Relaxed structures from a DFT study of an O vacancy holding one H in amorphous Ga-Zn oxide (Ga:Zn = 1:1)

They can include metastable forms and reference structures, such as a clean host or a free molecule. Learned potentials proposed many of the starting structures, and made any amorphous part.

A periodic cell (Ga36HO89Zn36, charge +1), relaxed in r2SCAN:
162
Lattice="12.6926 0 0 0 12.6926 0 0 0 12.6926" pbc="T T T"
Zn 10.566 2.9 0.212
O 11.002 7.894 0.155
O 4.361 9.422 0.183
O 7.541 0.092 0.308
O 5.551 3.171 0.27
O 1.907 3.377 0.314
O 11.565 4.75 0.368
Ga 7.336 6.852 0.368
O 4.318 0.02 0.466
Ga 1.039 1.819 0.761
O 8.604 3.095 0.784
O 8.839 5.888 0.794
Ga 2.592 9.103 0.836
Zn 7.347 10.814 0.758
O 9.29 10.478 1.002
O 2.22 10.912 1.346
O 12.088 11.624 1.263
Ga 8.122 1.416 1.409
O 12.038 2.261 1.353
O 3.939 5.56 1.473
O 0.72 8.778 1.619
Ga 5.213 8.913 1.7
O 6.234 7.372 1.759
Ga 10.296 11.774 1.78
Zn 2.711 4.155 1.9
Ga 3.189 12.405 1.864
O 9.733 0.801 1.983
Ga 5.689 3.115 2.143
O 1.96 1.052 2.186
Zn 12.063 4.208 2.232
Ga 0.608 10.575 2.162
O 6.186 10.361 2.307
Zn 8.638 4.593 2.362
O 3.54 8.349 2.374
O 6.679 1.634 2.571
O 6.568 4.657 2.557
Ga 5.303 6.005 2.604
Ga 12.664 7.786 2.937
Zn 11.022 1.772 3.072
O 4.12 3.193 3.095
O 1.184 3.946 3.098
O 12.199 5.986 3.139
Zn 5.912 0.013 3.211
O 10.34 3.63 3.18
O 4.109 12.091 3.473
O 10.466 11.411 3.58
Zn 1.553 2.114 3.806
O 8.708 5.878 3.8
O 11.147 8.337 3.764
Zn 10.412 6.594 4.018
O 0.698 10.666 3.958
O 7.545 12.017 4.049
Ga 3.26 7.635 4.096
O 8.037 8.944 4.055
Zn 9.858 9.634 4.13
Ga 6.878 10.297 4.096
O 5.196 7.002 4.205
O 12.504 1.31 4.321
Ga 1.042 5.479 4.285
Zn 7.436 7.17 4.298
O 1.292 7.504 4.261
O 2.939 5.633 4.421
Zn 12.115 11.971 4.472
Ga 3.788 3.975 4.732
H 9.824 0.955 4.752
Ga 3.784 10.935 4.945
Zn 10.351 4.011 5.021
O 3.073 9.236 5.09
Ga 9.07 12.314 5.089
Zn 1.105 9.283 5.291
O 2.682 2.63 5.433
O 5.569 10.563 5.387
O 0.371 4.625 5.751
O 9.482 10.618 5.81
O 10.392 5.763 5.916
O 4.982 4.52 6.026
Zn 5.395 6.42 6.109
Ga 12.18 1.521 6.185
O 2.852 11.938 6.213
O 10.79 2.689 6.285
O 7.377 6.927 6.334
O 12.052 12.366 6.362
O 8.354 0.358 6.823
Zn 2.569 1.158 6.766
Zn 1.626 3.784 6.881
O 0.059 9.378 6.902
Ga 9.03 6.417 6.956
Zn 11.871 5.377 7.097
Zn 5.835 10.799 7.289
Ga 6.834 1.362 7.374
O 0.806 2.03 7.375
O 4.984 7.73 7.423
Ga 9.439 9.749 7.392
Zn 9.609 1.855 7.515
O 7.889 2.822 7.63
Ga 12.295 11.084 7.614
O 5.191 2.212 7.79
Ga 4.68 3.995 7.759
O 9.66 7.979 7.781
Zn 6.853 8.125 7.876
O 0.536 6.428 7.988
O 7.63 10.079 7.991
Ga 2.783 11.381 8.026
O 4.218 10.272 8.236
O 6.084 12.56 8.196
O 2.942 3.992 8.278
Ga 0.402 8.198 8.323
O 10.622 10.798 8.411
O 8.878 5.373 8.451
Zn 8.166 11.905 8.467
O 3.105 0.443 8.584
Ga 3.887 8.495 8.671
O 1.077 11.242 8.745
O 10.972 1.266 8.77
Ga 7.495 4.212 8.771
O 11.422 4.384 8.79
O 5.834 4.937 8.822
Zn 12.362 2.615 9.046
O 2.056 8.726 9.089
Ga 4.757 1.009 9.202
Zn 0.118 5.532 9.662
Zn 9.419 7.496 9.74
O 7.328 7.678 9.697
O 12.027 8.358 9.805
O 8.521 0.277 9.999
Ga 9.958 4.361 9.987
Ga 2.701 3.663 10.14
Zn 11.117 10.075 10.144
Zn 5.797 6.447 10.161
O 4.316 7.655 10.227
O 0.871 3.607 10.251
Ga 10.198 1.041 10.417
O 8.176 3.754 10.401
Ga 1.66 10.05 10.473
Zn 2.323 0.432 10.608
O 3.507 2.046 10.569
O 5.778 0.937 10.72
Zn 7.326 9.281 10.732
O 9.445 9.327 10.747
O 2.991 11.301 10.738
O 10.169 6.024 10.803
O 10.57 2.801 10.991
O 3.469 5.081 10.986
Zn 2.673 6.936 10.973
O 0 10.555 11.229
Ga 7.196 12.617 11.214
O 0.806 6.256 11.305
O 6.54 10.873 11.467
Zn 12.645 8.015 11.693
O 10.697 12.608 11.729
O 6.395 5.707 11.949
O 1.882 8.664 11.851
Zn 4.523 11.099 11.929
O 0.977 0.68 11.983
Zn 7.387 3.926 12.143
Zn 0.625 4.5 12.116
Zn 4.665 1.644 12.185
Ga 12.362 12.096 12.151
Zn 4.612 4.908 12.472
Ga 10.442 6.129 12.619
O 7.779 8.558 12.612
Ga 9.587 9.057 12.581

A periodic cell (Ga36HO89Zn36, charge +1), relaxed in HSE06:
162
Lattice="12.6926 0 0 0 12.6926 0 0 0 12.6926" pbc="T T T"
Zn 10.572 2.903 0.207
O 10.998 7.887 0.151
O 4.348 9.423 0.183
O 7.526 0.107 0.315
O 5.557 3.165 0.279
O 1.898 3.376 0.325
O 11.566 4.756 0.369
Ga 7.338 6.84 0.367
O 4.294 0.022 0.455
Ga 1.039 1.819 0.768
O 8.606 3.086 0.781
O 8.84 5.883 0.793
Ga 2.584 9.107 0.839
Zn 7.346 10.83 0.767
O 9.29 10.484 0.983
O 12.083 11.612 1.256
Ga 8.124 1.418 1.417
O 12.04 2.264 1.354
O 2.226 10.906 1.377
O 3.949 5.541 1.476
O 0.719 8.78 1.632
O 6.225 7.364 1.741
Ga 5.206 8.9 1.685
Ga 10.295 11.77 1.777
Zn 2.714 4.145 1.908
Ga 3.192 12.408 1.867
O 9.724 0.789 1.997
Ga 5.697 3.128 2.146
O 1.968 1.056 2.185
Zn 12.065 4.214 2.234
Ga 0.603 10.574 2.163
O 6.182 10.334 2.3
Zn 8.64 4.599 2.366
O 3.538 8.327 2.353
O 6.688 1.654 2.583
O 6.568 4.665 2.565
Ga 5.301 6.007 2.6
Ga 12.669 7.789 2.949
Zn 11.02 1.778 3.063
O 4.136 3.193 3.105
O 1.185 3.945 3.105
O 12.216 5.991 3.144
O 10.343 3.634 3.185
Zn 5.911 0.062 3.27
O 4.115 12.108 3.478
O 10.455 11.399 3.57
Zn 1.545 2.112 3.807
O 8.724 5.88 3.807
O 11.149 8.332 3.765
Zn 10.434 6.585 4.028
O 0.673 10.662 3.954
Ga 3.26 7.637 4.079
O 8.025 8.951 4.063
Zn 9.852 9.626 4.128
Ga 6.861 10.295 4.08
O 7.532 12.012 4.058
O 5.189 7.001 4.196
O 12.499 1.302 4.32
Ga 1.051 5.478 4.286
Zn 7.454 7.171 4.303
O 1.302 7.502 4.26
O 2.943 5.63 4.409
Zn 12.093 11.964 4.476
Ga 3.786 3.976 4.732
H 9.835 0.931 4.779
Ga 3.787 10.943 4.943
Zn 10.317 4.006 5.03
O 3.081 9.246 5.055
Ga 9.056 12.299 5.094
Zn 1.117 9.287 5.28
O 2.689 2.626 5.432
O 5.567 10.575 5.38
O 0.393 4.644 5.761
O 9.486 10.616 5.812
O 10.387 5.759 5.925
O 4.967 4.527 6.03
Zn 5.392 6.429 6.101
Ga 12.178 1.511 6.177
O 2.86 11.93 6.22
O 10.785 2.672 6.268
O 7.379 6.921 6.331
O 12.066 12.361 6.366
O 8.335 0.366 6.818
Zn 2.563 1.146 6.766
Zn 1.637 3.771 6.875
O 0.084 9.373 6.902
Ga 9.029 6.42 6.959
Zn 11.881 5.389 7.093
Zn 5.831 10.81 7.284
Ga 6.829 1.376 7.372
O 0.798 2.028 7.363
O 4.983 7.732 7.426
Ga 9.437 9.755 7.396
Zn 9.604 1.849 7.499
O 7.886 2.829 7.62
Ga 12.308 11.072 7.607
O 5.196 2.219 7.793
Ga 4.682 3.999 7.76
O 9.639 7.985 7.781
Zn 6.857 8.128 7.867
O 0.541 6.436 7.991
O 7.63 10.089 7.981
Ga 2.792 11.38 8.037
O 4.224 10.271 8.237
O 6.082 12.575 8.188
O 2.95 3.99 8.281
Ga 0.427 8.202 8.322
O 8.873 5.379 8.449
O 10.64 10.781 8.399
Zn 8.139 11.921 8.467
O 3.115 0.441 8.581
Ga 3.896 8.498 8.676
O 1.085 11.232 8.734
O 10.952 1.277 8.776
Ga 7.499 4.212 8.766
O 11.417 4.392 8.789
O 5.841 4.931 8.818
Zn 12.35 2.623 9.034
O 2.071 8.732 9.089
Ga 4.755 1.016 9.2
Zn 0.135 5.525 9.651
Zn 9.38 7.484 9.741
O 7.311 7.688 9.694
O 12.066 8.371 9.805
O 8.518 0.266 10.014
Ga 9.959 4.367 9.988
Ga 2.704 3.66 10.138
Zn 11.121 10.057 10.132
O 0.875 3.607 10.242
Zn 5.796 6.444 10.158
O 4.313 7.646 10.223
Ga 10.187 1.053 10.419
O 8.179 3.754 10.389
Ga 1.648 10.05 10.471
Zn 2.329 0.427 10.629
O 3.506 2.043 10.565
O 5.774 0.926 10.714
O 2.984 11.294 10.727
O 10.151 6.023 10.809
Zn 7.338 9.281 10.752
O 9.452 9.316 10.751
O 10.56 2.812 10.986
O 3.465 5.071 10.993
Zn 2.674 6.935 10.976
O 12.687 10.582 11.214
Ga 7.191 12.618 11.224
O 0.811 6.25 11.3
O 6.544 10.877 11.479
Zn 12.647 8.001 11.689
O 10.701 12.657 11.749
O 6.402 5.7 11.946
O 1.871 8.674 11.856
Zn 4.514 11.096 11.928
O 0.976 0.678 11.998
Zn 7.395 3.92 12.136
Zn 0.628 4.498 12.112
Ga 12.352 12.106 12.15
Zn 4.672 1.642 12.182
Zn 4.621 4.902 12.47
Ga 10.44 6.127 12.619
O 7.793 8.535 12.609
Ga 9.589 9.051 12.582
